Relaxed point defects in Cs2NaBiO3 (P213)

Each is one defect in a periodic cell, named by the atoms that it adds and removes. Nearby atoms may have rearranged, and its site needn't be the most stable one. Unless it was free, the lattice is the bulk crystal's, which may come from another functional.

O in place of one Cs atom (Bi8Cs15Na8O25, charge -2, atomic moments summing to 0.8 μB), loosely relaxed in r2SCAN:
56
Lattice="9.1666 9.1666 0 9.1666 0 -9.1666 0 9.1666 -9.1666" pbc="T T T"
Bi 11.516 11.416 -16.136
O 15.597 13.899 -16.09
Bi 16.231 15.986 -15.876
O 9.489 11.4 -15.754
Cs 9.148 4.729 -13.784
O 7.057 6.906 -13.811
Cs 9.147 9.126 -13.846
Cs 13.812 13.844 -13.708
Cs 13.797 18.246 -13.75
Cs 13.64 9.123 -13.586
O 11.504 15.716 -13.607
Na 6.452 6.384 -11.801
O 13.945 11.56 -11.781
Bi 11.526 16.198 -11.586
Bi 11.537 6.999 -11.527
O 11.156 9.033 -11.534
Bi 16.002 11.508 -11.486
Bi 6.825 11.612 -11.472
O 7.159 13.658 -11.477
O 7.212 4.373 -11.429
O 4.391 6.867 -11.191
O 13.584 7.018 -11.222
Na 11.96 11.02 -10.993
O 15.98 11.235 -9.463
O 6.886 11.248 -9.437
Cs 4.515 9.277 -9.323
Cs 13.961 13.574 -9.25
Cs 9.136 13.816 -9.155
Cs 13.798 9.237 -9.076
Cs 9.329 9.371 -9.065
O 11.532 2.651 -8.995
O 11.386 11.781 -8.995
Cs 8.841 4.361 -8.837
Na 8.002 1.144 -7.857
Na 7.293 11.922 -7.369
O 8.984 6.987 -7.129
O 9.114 15.832 -6.992
O 6.441 5.213 -6.916
O 15.746 8.901 -6.941
O 2.804 9.396 -6.915
O 11.625 9.442 -6.906
Bi 11.377 11.486 -6.948
Bi 6.947 7.194 -6.784
O 9.334 11.531 -6.637
Na 1.933 7.421 -6.485
Na 11.035 7.371 -6.434
Cs 8.94 4.744 -4.878
O 6.997 7.327 -4.709
Cs 4.692 4.751 -4.608
Cs 9.288 9.261 -4.612
O 2.386 6.686 -4.405
Na 6.492 6.573 -2.701
O 4.775 2.458 -2.578
O 11.421 9.075 -2.609
Na 2.702 1.921 -1.879
Cs 4.696 4.543 -0.183

O in place of one Na atom (Bi8Cs16Na7O25, charge +1), loosely relaxed in r2SCAN:
56
Lattice="9.1666 9.1666 0 9.1666 0 -9.1666 0 9.1666 -9.1666" pbc="T T T"
Cs 9.357 9.372 -18.27
Bi 16.258 15.995 -16.51
Bi 11.406 11.438 -16.183
O 9.359 11.379 -15.86
O 15.994 16.422 -14.528
Cs 14.043 13.994 -14.063
Cs 18.127 14.114 -14.074
Cs 9.147 9.058 -13.876
Cs 13.577 9.071 -13.602
Cs 13.783 18.11 -13.627
O 11.714 15.707 -13.52
O 4.82 11.384 -11.722
O 13.745 11.667 -11.726
Bi 11.464 6.946 -11.569
O 5.826 6.137 -11.549
O 11.213 8.997 -11.492
Bi 6.868 11.461 -11.459
O 7.115 13.518 -11.467
Bi 11.624 15.869 -11.511
O 13.507 6.885 -11.255
Bi 15.69 12.013 -11.337
O 11.462 17.878 -11.337
Na 11.74 11.081 -10.997
O 6.477 5.082 -10.807
O 4.631 6.611 -10.821
O 6.934 11.119 -9.422
O 15.805 11.516 -9.376
Cs 4.716 13.566 -9.415
Cs 4.721 9.176 -9.155
Cs 13.583 9.224 -9.24
Cs 9.158 13.572 -9.24
O 11.355 2.568 -9.068
Cs 9.138 4.639 -9.066
Cs 9.295 9.185 -9.01
O 11.362 11.583 -8.867
Cs 4.452 4.446 -8.697
Na 7.346 11.831 -7.383
O 9.171 15.97 -7.395
Na 7.3 2.741 -7.266
O 6.776 13.951 -7.175
O 9.021 6.724 -6.992
O 2.637 9.412 -7.003
O 11.717 9.281 -6.788
Bi 11.316 11.302 -6.815
Bi 6.976 6.78 -6.68
O 6.621 4.738 -6.597
Na 1.954 7.37 -6.54
O 9.277 11.292 -6.478
Na 11.053 7.247 -6.353
Cs 9.044 4.605 -4.694
O 6.992 7.229 -4.664
O 2.271 6.683 -4.458
Cs 9.237 9.11 -4.5
Cs 4.568 4.589 -4.427
Na 6.43 6.429 -2.692
Na 2.82 1.716 -1.839

O in place of one Na atom (Bi8Cs16Na7O25, charge -1), loosely relaxed in r2SCAN:
56
Lattice="9.1666 9.1666 0 9.1666 0 -9.1666 0 9.1666 -9.1666" pbc="T T T"
Cs 9.379 9.397 -18.104
Bi 16.166 16.039 -16.389
O 15.804 14.021 -16.095
Bi 11.42 11.469 -16.029
O 9.369 11.474 -15.739
O 15.908 16.714 -14.469
Cs 18.118 14.084 -13.968
Cs 9.122 9.115 -13.841
Cs 13.554 9.047 -13.673
O 11.361 15.903 -13.525
Cs 13.542 18.194 -13.517
Cs 14.289 14.325 -13.301
O 14.011 11.533 -11.678
O 17.137 12.551 -11.707
Bi 11.484 6.985 -11.555
O 11.194 9.033 -11.52
Bi 11.23 16.222 -11.484
O 7.381 4.716 -11.359
Bi 6.733 11.57 -11.421
O 7.077 13.607 -11.447
O 13.524 6.959 -11.2
Bi 15.878 10.885 -11.202
Na 11.934 11.066 -11.056
O 4.06 6.966 -11.024
O 6.81 11.241 -9.382
Cs 14.05 13.683 -9.447
Cs 4.483 9.259 -9.252
Cs 4.68 13.655 -9.297
O 15.829 11.057 -9.173
Cs 9.143 13.657 -9.187
Cs 9.133 4.543 -9.12
Cs 13.475 9.121 -9.053
Cs 9.231 9.332 -9.072
O 11.43 11.688 -9.005
O 11.476 2.609 -8.905
Na 7.246 11.953 -7.328
O 9.08 16.013 -7.291
Na 7.292 2.727 -7.236
O 8.934 6.901 -7.132
Bi 11.356 11.462 -6.95
O 2.559 9.419 -6.87
O 11.602 9.407 -6.851
O 6.609 4.79 -6.82
Bi 6.895 6.838 -6.82
O 9.309 11.501 -6.708
Na 1.895 7.34 -6.495
Na 10.97 7.335 -6.416
O 6.849 7.171 -4.778
Cs 9.007 4.782 -4.718
Cs 9.161 9.239 -4.697
Cs 4.609 4.675 -4.539
O 2.355 6.686 -4.435
Na 6.427 6.52 -2.698
O 4.682 2.41 -2.523
O 11.004 9.127 -2.324
Na 2.599 1.977 -1.854

O in place of one Na atom (Bi8Cs16Na7O25, charge -3), loosely relaxed in r2SCAN:
56
Lattice="9.1666 9.1666 0 9.1666 0 -9.1666 0 9.1666 -9.1666" pbc="T T T"
Cs 9.388 9.355 -18.237
Bi 16.155 15.982 -16.336
Bi 11.403 11.406 -16.107
O 15.825 13.951 -16.122
O 9.375 11.306 -15.699
O 15.949 16.56 -14.383
Cs 18.145 13.934 -14.005
Cs 9.148 9.044 -13.84
O 11.553 15.818 -13.655
Cs 13.526 18.159 -13.59
Cs 14.224 14.259 -13.232
O 13.96 11.337 -11.734
O 16.578 13.062 -11.725
Bi 11.046 16.152 -11.677
Bi 11.453 6.918 -11.581
O 11.172 8.966 -11.544
Bi 15.994 11.125 -11.407
Bi 6.771 11.527 -11.42
O 7.088 13.563 -11.37
O 13.472 6.85 -11.139
Na 11.876 11.026 -11.098
O 12.872 15.754 -10.874
Cs 4.991 4.514 -9.402
Cs 4.723 8.842 -9.359
O 6.759 11.21 -9.387
Cs 8.859 4.851 -9.322
O 16.013 11.045 -9.325
Cs 4.648 13.555 -9.308
Cs 13.607 9.226 -9.249
Cs 9.18 13.625 -9.198
O 6.92 7.003 -9.103
Cs 9.075 9.094 -9.107
O 11.337 2.614 -8.974
O 11.438 11.707 -9.045
Na 7.423 2.727 -7.371
Na 7.255 11.873 -7.366
O 9.066 15.973 -7.293
O 2.59 9.367 -6.98
O 11.752 9.363 -6.953
Bi 11.372 11.398 -7.009
Bi 6.867 6.852 -6.909
O 8.962 6.926 -6.916
O 6.694 4.738 -6.836
O 9.319 11.445 -6.739
Na 1.922 7.316 -6.546
Na 11.041 7.325 -6.498
Cs 8.924 4.813 -4.8
Cs 9.051 9.113 -4.795
Cs 4.762 4.754 -4.575
O 6.921 7.153 -4.558
O 2.334 6.634 -4.468
Cs 4.508 8.942 -4.526
O 4.736 2.357 -2.62
Na 6.449 6.501 -2.544
O 11.098 9.066 -2.486
Na 2.758 1.807 -1.781

O in place of one Na atom (Bi8Cs16Na7O25, charge -2, atomic moments summing to 0.8 μB), loosely relaxed in r2SCAN:
56
Lattice="9.1666 9.1666 0 9.1666 0 -9.1666 0 9.1666 -9.1666" pbc="T T T"
Cs 9.364 9.334 -18.24
Bi 16.136 15.996 -16.316
Bi 11.43 11.404 -16.154
O 15.808 13.961 -16.134
O 9.411 11.332 -15.704
O 15.952 16.548 -14.353
Cs 18.101 13.958 -13.993
Cs 9.141 9.037 -13.84
Cs 13.554 9.056 -13.695
O 11.494 15.8 -13.6
Cs 13.549 18.139 -13.543
Cs 14.214 14.244 -13.273
O 13.938 11.366 -11.687
Bi 11.474 6.928 -11.597
O 16.535 13.119 -11.645
Bi 11.131 16.161 -11.599
O 11.146 8.966 -11.524
Bi 6.772 11.547 -11.476
O 7.102 13.587 -11.521
Bi 15.98 11.16 -11.41
O 13.507 6.887 -11.225
Na 11.854 11.026 -11.074
O 13.045 15.911 -10.958
Cs 4.975 4.55 -9.41
O 6.833 11.292 -9.434
Cs 8.966 4.653 -9.286
Cs 4.67 8.999 -9.317
O 16.026 11.047 -9.33
Cs 4.674 13.593 -9.345
Cs 13.609 9.223 -9.244
Cs 9.117 13.63 -9.212
Cs 9.117 9.131 -9.067
O 11.31 2.647 -9.01
O 11.369 11.696 -9.042
O 6.771 7.081 -8.906
Na 7.251 11.889 -7.359
Na 7.397 2.631 -7.327
O 9.043 15.987 -7.297
O 2.607 9.364 -7.046
Bi 11.349 11.392 -7.006
O 9.09 6.682 -6.919
O 11.697 9.349 -6.948
Bi 7.023 6.685 -6.821
O 6.697 4.62 -6.709
O 9.299 11.411 -6.699
Na 1.893 7.326 -6.566
Na 11.123 7.268 -6.475
Cs 9.168 9.124 -4.792
Cs 9.136 4.621 -4.742
O 6.794 7.317 -4.732
Cs 4.618 4.658 -4.597
O 2.301 6.656 -4.483
Na 6.421 6.488 -2.723
O 4.724 2.383 -2.6
O 11.064 9.076 -2.466
Na 2.721 1.842 -1.819

O in place of one Bi atom (Bi7Cs16Na8O25, charge +1), loosely relaxed in r2SCAN:
56
Lattice="9.1666 9.1666 0 9.1666 0 -9.1666 0 9.1666 -9.1666" pbc="T T T"
O 11.325 11.37 -17.851
O 11.066 11.057 -16.438
O 11.372 9.644 -16.188
O 9.656 11.32 -16.123
O 15.769 13.959 -15.957
Bi 16.084 16.004 -15.947
O 6.987 7.183 -13.911
Cs 18.213 13.925 -13.896
Cs 9.225 9.215 -13.767
Cs 13.736 13.738 -13.759
Cs 13.649 9.104 -13.629
Cs 13.609 18.211 -13.578
O 11.537 15.774 -13.54
Na 6.446 6.446 -11.891
O 13.956 11.534 -11.729
Bi 11.53 6.982 -11.62
O 11.212 9.022 -11.539
Bi 11.553 16.084 -11.493
Bi 16.001 11.554 -11.416
O 7.101 13.563 -11.388
O 7.176 4.423 -11.342
Bi 6.717 11.535 -11.345
O 13.56 6.942 -11.238
O 4.425 6.987 -11.159
Na 11.914 11.052 -11.006
O 16.038 11.139 -9.389
O 6.801 11.218 -9.306
Cs 13.928 13.604 -9.293
Cs 13.694 9.213 -9.212
Cs 4.711 13.655 -9.235
Cs 9.217 4.578 -9.107
Cs 4.571 9.23 -9.117
Cs 9.127 13.692 -9.119
Cs 9.326 9.325 -9.01
O 11.438 11.728 -8.963
Na 7.387 2.647 -7.398
Na 7.328 11.917 -7.272
O 8.948 16.033 -7.187
O 9.027 6.809 -7.124
O 11.73 9.371 -6.896
Bi 11.42 11.417 -6.917
O 6.801 4.652 -6.772
Bi 6.989 6.717 -6.803
O 9.374 11.44 -6.602
Na 1.778 7.379 -6.525
Na 11.06 7.327 -6.418
O 6.946 7.098 -4.774
Cs 9.096 4.715 -4.682
Cs 9.216 9.125 -4.643
Cs 4.64 4.634 -4.537
O 2.404 6.792 -4.519
Na 6.451 6.454 -2.716
O 4.652 2.404 -2.374
O 11.15 8.948 -2.296
Na 2.649 1.777 -1.791
Cs 9.153 9.148 -0.02

O in place of one Bi atom (Bi7Cs16Na8O25, charge -1), loosely relaxed in r2SCAN:
56
Lattice="9.1666 9.1666 0 9.1666 0 -9.1666 0 9.1666 -9.1666" pbc="T T T"
Bi 16.118 15.768 -15.98
O 15.617 13.766 -15.836
O 11.106 9.573 -15.508
O 10.635 10.974 -15.54
O 9.166 11.06 -15.43
O 6.945 7.048 -13.961
Cs 13.595 13.429 -13.818
Cs 18.219 13.762 -13.781
Cs 13.769 18.149 -13.736
Cs 13.47 9.052 -13.618
O 11.687 15.673 -13.571
Cs 9.109 9.001 -13.415
Na 6.298 6.322 -11.998
O 5.002 11.392 -11.925
O 13.929 11.347 -11.661
Bi 11.582 16.18 -11.563
Bi 11.563 6.863 -11.466
Bi 7.01 11.568 -11.465
O 16.17 13.496 -11.47
O 7.235 13.622 -11.5
Bi 15.972 11.45 -11.36
O 11.235 8.906 -11.3
O 13.61 6.886 -11.222
O 4.423 6.991 -11.067
Na 11.904 10.96 -10.919
O 11.222 3.153 -9.961
Cs 4.428 9.538 -9.418
O 6.894 11.207 -9.426
Cs 4.539 13.494 -9.367
Cs 9.148 4.694 -9.282
O 16.007 11.23 -9.309
Cs 13.95 13.617 -9.272
Cs 13.804 9.125 -9.189
Cs 9.241 13.7 -9.241
Cs 9.828 0.872 -9.041
Cs 9.318 9.248 -8.962
O 11.476 11.764 -8.92
Na 7.368 11.915 -7.382
Na 7.367 2.71 -7.285
O 8.983 15.548 -7.089
O 9.036 6.878 -6.956
O 11.78 9.332 -6.945
Bi 11.422 11.37 -6.894
Bi 6.98 6.789 -6.798
O 6.708 4.739 -6.732
O 9.372 11.327 -6.625
Na 11.12 7.296 -6.39
Na 1.59 7.358 -6.332
Cs 9.183 4.628 -4.803
O 6.822 7.213 -4.783
Cs 9.174 9.111 -4.63
Cs 4.681 4.684 -4.517
O 2.317 6.661 -4.364
Na 6.501 6.494 -2.713
O 11.378 9.054 -2.586
Na 2.764 2.061 -2.495

Cs in place of one Bi atom (Bi7Cs17Na8O24, charge -2), loosely relaxed in r2SCAN:
56
Lattice="9.1666 9.1666 0 9.1666 0 -9.1666 0 9.1666 -9.1666" pbc="T T T"
Cs 9.621 9.618 -17.881
O 15.725 13.876 -15.971
Bi 16.132 15.905 -15.98
Cs 11.709 11.696 -15.804
O 8.993 11.399 -15.474
O 6.89 7.071 -13.937
Cs 9.287 9.134 -13.915
Cs 18.185 13.829 -13.826
Cs 13.522 8.959 -13.678
Cs 13.676 18.188 -13.672
Cs 13.864 13.867 -13.63
O 11.523 15.731 -13.624
Na 6.496 6.494 -11.838
O 13.872 11.526 -11.765
Bi 11.518 16.137 -11.594
Bi 6.909 11.501 -11.45
O 7.173 13.558 -11.475
O 7.068 4.393 -11.444
Bi 11.501 6.883 -11.428
O 11.215 8.937 -11.446
Bi 15.904 11.517 -11.368
O 4.395 6.888 -11.268
O 13.559 6.86 -11.173
Na 11.867 11 -11.043
O 11.402 2.867 -9.35
O 6.892 11.217 -9.396
Cs 4.661 13.525 -9.372
O 15.803 11.262 -9.329
Cs 13.829 13.673 -9.312
Cs 13.7 9.165 -9.231
Cs 4.427 9.284 -9.202
Cs 9.106 13.703 -9.17
Cs 9.138 4.423 -9.053
Cs 9.275 9.275 -9.06
O 11.368 11.707 -8.999
Na 7.29 11.873 -7.332
Na 7.118 2.763 -7.248
O 8.94 6.89 -7.123
O 9.004 15.8 -7.072
O 11.707 9.334 -6.963
Bi 11.373 11.375 -6.958
O 6.45 4.886 -6.888
O 2.864 8.977 -6.943
Bi 6.886 6.903 -6.835
O 9.333 11.37 -6.624
Na 11.001 7.291 -6.464
Na 1.921 7.109 -6.403
Cs 8.965 4.66 -4.815
O 6.862 7.169 -4.779
Cs 9.165 9.107 -4.632
Cs 4.637 4.638 -4.534
O 2.277 6.446 -4.278
O 4.892 2.282 -2.721
Na 6.445 6.442 -2.727
O 11.271 9.011 -2.533
Na 2.771 1.927 -2.057

Cs in place of one Bi atom (Bi7Cs17Na8O24, charge -1, atomic moments summing to 0.8 μB), loosely relaxed in r2SCAN:
56
Lattice="9.1666 9.1666 0 9.1666 0 -9.1666 0 9.1666 -9.1666" pbc="T T T"
Cs 9.551 9.563 -17.973
O 15.726 13.898 -16.005
Bi 16.128 15.929 -15.983
Cs 11.772 11.738 -15.793
O 9.027 11.393 -15.524
O 6.907 7.068 -13.933
Cs 9.278 9.063 -13.848
Cs 18.175 13.83 -13.841
Cs 13.655 18.172 -13.667
Cs 13.57 8.95 -13.627
Cs 13.877 13.882 -13.618
O 11.49 15.728 -13.6
Na 6.491 6.498 -11.831
O 13.894 11.506 -11.763
Bi 11.509 16.132 -11.569
O 11.214 8.939 -11.47
O 7.163 13.549 -11.463
O 7.071 4.399 -11.424
Bi 11.505 6.888 -11.441
Bi 6.89 11.494 -11.439
Bi 15.924 11.52 -11.367
O 4.391 6.911 -11.26
O 13.563 6.866 -11.19
Na 11.878 10.998 -11.034
O 6.85 11.198 -9.39
Cs 4.694 13.552 -9.396
O 11.401 2.862 -9.348
O 15.858 11.241 -9.326
Cs 13.832 13.658 -9.323
Cs 13.704 9.166 -9.223
Cs 4.431 9.277 -9.224
Cs 9.113 13.709 -9.165
Cs 9.091 4.472 -9.066
Cs 9.277 9.277 -9.055
O 11.372 11.708 -8.996
Na 7.094 2.76 -7.252
Na 7.298 11.88 -7.339
O 8.941 6.859 -7.135
O 9.003 15.863 -7.092
O 2.831 8.997 -6.965
O 11.705 9.335 -6.958
Bi 11.378 11.378 -6.954
O 6.473 4.871 -6.882
Bi 6.893 6.892 -6.828
O 9.335 11.375 -6.626
Na 10.994 7.298 -6.452
Na 1.921 7.086 -6.418
Cs 8.953 4.676 -4.799
O 6.886 7.149 -4.771
Cs 9.168 9.116 -4.626
Cs 4.63 4.634 -4.535
O 2.276 6.475 -4.297
O 4.872 2.279 -2.705
Na 6.454 6.436 -2.721
O 11.239 9.008 -2.475
Na 2.761 1.92 -2.086

Na in place of one O atom (Bi8Cs16Na9O23, charge -1), loosely relaxed in r2SCAN:
56
Lattice="9.1666 9.1666 0 9.1666 0 -9.1666 0 9.1666 -9.1666" pbc="T T T"
Bi 11.978 11.556 -16.233
O 15.862 13.945 -16.154
Bi 16.11 15.997 -15.996
O 11.21 9.603 -15.839
Na 9.266 10.546 -15.295
Cs 18.162 13.807 -13.955
O 15.929 16.06 -13.934
Cs 13.785 13.754 -13.837
Cs 13.683 18.209 -13.707
Cs 13.514 9.083 -13.584
O 11.558 15.826 -13.631
O 11.448 6.647 -13.395
Cs 8.892 8.455 -12.949
Na 6.305 6.308 -11.88
O 13.907 11.54 -11.671
Bi 6.939 11.562 -11.552
Bi 11.51 16.189 -11.604
O 7.223 13.618 -11.536
O 7.19 4.375 -11.445
Bi 15.967 11.516 -11.446
Bi 11.695 6.848 -11.342
O 4.358 6.953 -11.165
O 13.742 6.973 -11.19
O 11.289 8.873 -11.23
Na 11.877 10.997 -10.982
O 6.974 11.23 -9.484
Cs 4.605 9.354 -9.39
O 16.106 11.2 -9.41
Cs 4.881 13.59 -9.409
Cs 13.797 13.675 -9.396
Cs 13.779 9.237 -9.153
Cs 0.282 9.305 -9.166
O 11.529 2.444 -9.131
Cs 9.082 13.692 -9.075
Cs 9.088 4.418 -9.026
Cs 9.315 9.345 -8.976
O 11.458 11.774 -8.956
Na 6.648 2.73 -7.298
Na 7.174 11.798 -7.326
O 8.963 6.922 -7.145
O 6.519 4.947 -7.029
O 9 16.019 -7.02
Bi 6.906 6.972 -6.899
O 11.679 9.375 -6.924
Bi 11.399 11.423 -6.921
O 9.335 11.432 -6.657
Na 11.069 7.286 -6.527
Na 1.767 7.476 -6.234
Cs 9.034 4.946 -4.764
O 6.853 7.192 -4.84
Cs 9.213 9.151 -4.722
Cs 4.722 4.698 -4.575
Na 6.566 6.519 -2.762
O 4.877 2.364 -2.647
O 11.222 9.071 -2.467
Na 2.795 1.947 -2.058

Na in place of one O atom (Bi8Cs16Na9O23, charge -3, atomic moments summing to 0.4 μB), loosely relaxed in r2SCAN:
56
Lattice="9.1666 9.1666 0 9.1666 0 -9.1666 0 9.1666 -9.1666" pbc="T T T"
Bi 12.089 11.581 -16.27
O 15.821 13.95 -16.143
O 18.165 15.977 -16.139
Bi 16.096 15.999 -15.994
O 11.272 9.646 -15.831
Na 9.518 10.794 -14.997
Cs 18.145 13.82 -13.91
O 15.92 16.059 -13.926
Cs 13.769 13.776 -13.712
O 11.497 15.891 -13.65
Cs 13.68 18.169 -13.672
Cs 13.487 9.064 -13.552
O 11.422 6.621 -13.406
Cs 8.928 8.509 -13.015
Na 6.406 6.385 -11.761
O 13.934 11.353 -11.587
Bi 6.955 11.531 -11.578
O 7.108 13.605 -11.622
Bi 11.424 16.132 -11.597
Bi 15.999 11.404 -11.466
O 16.254 13.452 -11.541
Bi 11.647 6.788 -11.339
O 13.704 6.898 -11.234
O 11.316 8.816 -11.184
O 13.461 16.015 -11.216
Na 11.737 11.058 -11.087
Cs 4.64 9.298 -9.456
O 6.985 11.342 -9.489
O 16.179 11.216 -9.412
Cs 4.914 13.607 -9.445
Cs 13.826 13.621 -9.445
O 11.581 2.47 -9.159
Cs 13.738 9.259 -9.216
Cs 9.087 13.694 -9.151
Cs 9.06 4.466 -9.071
Cs 0.27 9.353 -9.081
Cs 9.285 9.367 -9.023
O 11.485 11.747 -8.926
Na 6.718 2.716 -7.297
Na 7.159 11.817 -7.318
O 6.546 4.934 -7.06
O 8.955 6.95 -7.116
Bi 6.885 6.982 -6.983
O 11.674 9.386 -6.884
Bi 11.392 11.434 -6.888
Na 11.063 7.292 -6.563
O 9.321 11.452 -6.641
Na 1.755 7.515 -6.227
O 6.779 7.204 -4.906
Cs 8.991 4.997 -4.729
Cs 9.205 9.113 -4.71
Cs 4.761 4.717 -4.566
O 4.873 2.301 -2.666
Na 6.603 6.593 -2.748
O 11.262 9.04 -2.424
Na 2.793 1.932 -2.075

Na in place of one Bi atom (Bi7Cs16Na9O24, charge -2), loosely relaxed in r2SCAN:
56
Lattice="9.1666 9.1666 0 9.1666 0 -9.1666 0 9.1666 -9.1666" pbc="T T T"
Cs 9.502 9.493 -17.997
Na 11.23 11.228 -16.277
Bi 16.137 15.922 -15.97
O 15.766 13.885 -15.935
O 9.137 11.53 -15.582
Cs 9.367 9.263 -13.967
O 6.906 7.101 -13.936
Cs 18.188 13.867 -13.82
Cs 13.524 9.03 -13.679
Cs 13.781 13.783 -13.713
O 11.557 15.77 -13.613
Cs 13.684 18.192 -13.634
Na 6.473 6.471 -11.865
O 13.887 11.558 -11.729
Bi 11.529 16.137 -11.576
O 7.188 13.566 -11.459
O 7.098 4.398 -11.431
Bi 11.512 6.906 -11.432
O 11.235 8.963 -11.44
Bi 6.901 11.514 -11.428
Bi 15.924 11.53 -11.362
O 4.399 6.899 -11.244
O 13.566 6.875 -11.156
Na 11.874 11.026 -11.026
O 6.9 11.235 -9.372
O 15.869 11.234 -9.322
Cs 4.662 13.529 -9.301
Cs 13.869 13.68 -9.313
O 11.533 2.758 -9.202
Cs 13.711 9.177 -9.23
Cs 9.108 13.71 -9.16
Cs 9.278 9.277 -9.058
Cs 4.373 9.364 -9.078
Cs 9.265 4.368 -8.97
O 11.376 11.728 -8.986
Na 7.31 11.876 -7.308
Na 7.179 2.79 -7.249
O 8.964 6.896 -7.104
O 9.009 15.866 -7.106
O 11.727 9.348 -6.959
O 6.465 4.884 -6.868
Bi 11.391 11.389 -6.945
Bi 6.909 6.902 -6.822
O 2.75 9.126 -6.818
O 9.351 11.376 -6.605
Na 11.027 7.308 -6.46
Na 1.914 7.175 -6.377
Cs 9.034 4.663 -4.81
O 6.875 7.186 -4.769
Cs 9.178 9.106 -4.625
Cs 4.651 4.65 -4.519
O 2.3 6.466 -4.283
O 4.883 2.303 -2.701
Na 6.448 6.446 -2.722
O 11.239 9.011 -2.467
Na 2.79 1.919 -1.989

Na in place of one Bi atom (Bi7Cs16Na9O24, charge -1, atomic moments summing to 0.8 μB), loosely relaxed in r2SCAN:
56
Lattice="9.1666 9.1666 0 9.1666 0 -9.1666 0 9.1666 -9.1666" pbc="T T T"
Cs 9.465 9.414 -18.078
Na 11.277 11.28 -16.31
Bi 16.123 15.954 -15.964
O 15.772 13.913 -15.947
O 9.215 11.542 -15.585
O 6.933 7.113 -13.922
Cs 9.342 9.177 -13.878
Cs 18.188 13.868 -13.827
Cs 13.799 13.798 -13.691
Cs 13.555 9.022 -13.646
O 11.531 15.773 -13.584
Cs 13.664 18.184 -13.625
Na 6.477 6.481 -11.851
O 13.915 11.529 -11.718
Bi 11.522 6.915 -11.46
O 11.232 8.967 -11.471
O 7.172 13.549 -11.454
Bi 11.524 16.121 -11.542
O 7.096 4.402 -11.408
Bi 6.868 11.501 -11.405
Bi 15.957 11.524 -11.373
O 4.401 6.925 -11.225
O 13.573 6.884 -11.183
Na 11.886 11.024 -11.015
O 6.856 11.215 -9.354
O 15.941 11.201 -9.332
Cs 4.694 13.562 -9.318
Cs 13.878 13.659 -9.308
O 11.488 2.82 -9.227
Cs 13.718 9.18 -9.228
Cs 4.404 9.335 -9.123
Cs 9.105 13.711 -9.148
Cs 9.194 4.462 -9.03
Cs 9.289 9.287 -9.042
O 11.381 11.732 -8.982
Na 7.215 2.755 -7.272
Na 7.31 11.888 -7.302
O 8.963 6.873 -7.113
O 8.996 15.929 -7.13
O 11.726 9.346 -6.951
O 2.676 9.171 -6.867
Bi 11.388 11.386 -6.943
O 6.525 4.828 -6.843
Bi 6.914 6.857 -6.819
O 9.348 11.383 -6.602
Na 1.897 7.168 -6.407
Na 11.023 7.309 -6.449
Cs 9.03 4.686 -4.782
O 6.885 7.165 -4.773
Cs 9.181 9.106 -4.624
Cs 4.638 4.633 -4.52
O 2.302 6.507 -4.318
O 4.847 2.296 -2.655
Na 6.453 6.431 -2.731
O 11.208 8.996 -2.396
Na 2.748 1.915 -2.016

Bi in place of one O atom (Bi9Cs16Na8O23, charge +1), loosely relaxed in r2SCAN:
56
Lattice="9.1666 9.1666 0 9.1666 0 -9.1666 0 9.1666 -9.1666" pbc="T T T"
Cs 9.332 9.268 -18.265
Bi 12.196 11.434 -16.46
O 15.63 13.825 -16.14
Bi 15.991 15.859 -16.003
O 11.209 9.611 -15.817
Bi 9.94 11.083 -14.676
Cs 18.104 13.738 -13.926
O 15.864 15.997 -13.949
Cs 13.653 13.704 -13.734
Cs 13.629 18.176 -13.741
O 11.521 15.898 -13.63
Cs 13.497 9.067 -13.502
O 11.299 6.644 -13.398
Cs 8.757 8.367 -12.818
Na 6.282 6.177 -11.896
Bi 6.949 11.665 -11.652
O 13.94 11.484 -11.613
Bi 11.48 16.154 -11.579
O 7.152 13.719 -11.533
Bi 11.633 6.83 -11.359
O 7.215 4.313 -11.325
O 13.681 6.939 -11.317
Bi 15.988 11.454 -11.336
O 11.254 8.846 -11.22
O 13.504 15.994 -11.195
Na 11.789 11.028 -11.112
Cs 4.787 9.197 -9.647
O 7.009 11.222 -9.631
O 16.085 11.122 -9.288
Cs 13.829 13.595 -9.311
O 11.461 2.492 -9.164
Cs 13.668 9.257 -9.201
Cs 9.163 13.734 -9.18
Cs 9.13 4.499 -9.076
Cs 9.332 9.351 -8.987
O 11.438 11.743 -9.016
Na 7.287 11.846 -7.488
Na 7.053 2.737 -7.258
O 8.967 6.905 -7.186
O 8.877 15.904 -7.08
Bi 11.382 11.477 -6.968
Bi 6.918 6.897 -6.918
O 11.715 9.439 -6.879
O 6.656 4.842 -6.833
O 9.329 11.46 -6.699
Na 11.038 7.369 -6.532
Na 1.587 7.418 -6.216
O 6.881 7.32 -4.893
Cs 8.984 5.166 -4.656
Cs 9.235 9.235 -4.692
Cs 4.612 4.769 -4.604
Na 6.54 6.625 -2.828
O 4.893 2.355 -2.727
O 11.31 9.044 -2.342
Na 2.812 1.951 -2.089
Cs 4.916 4.54 -0.377
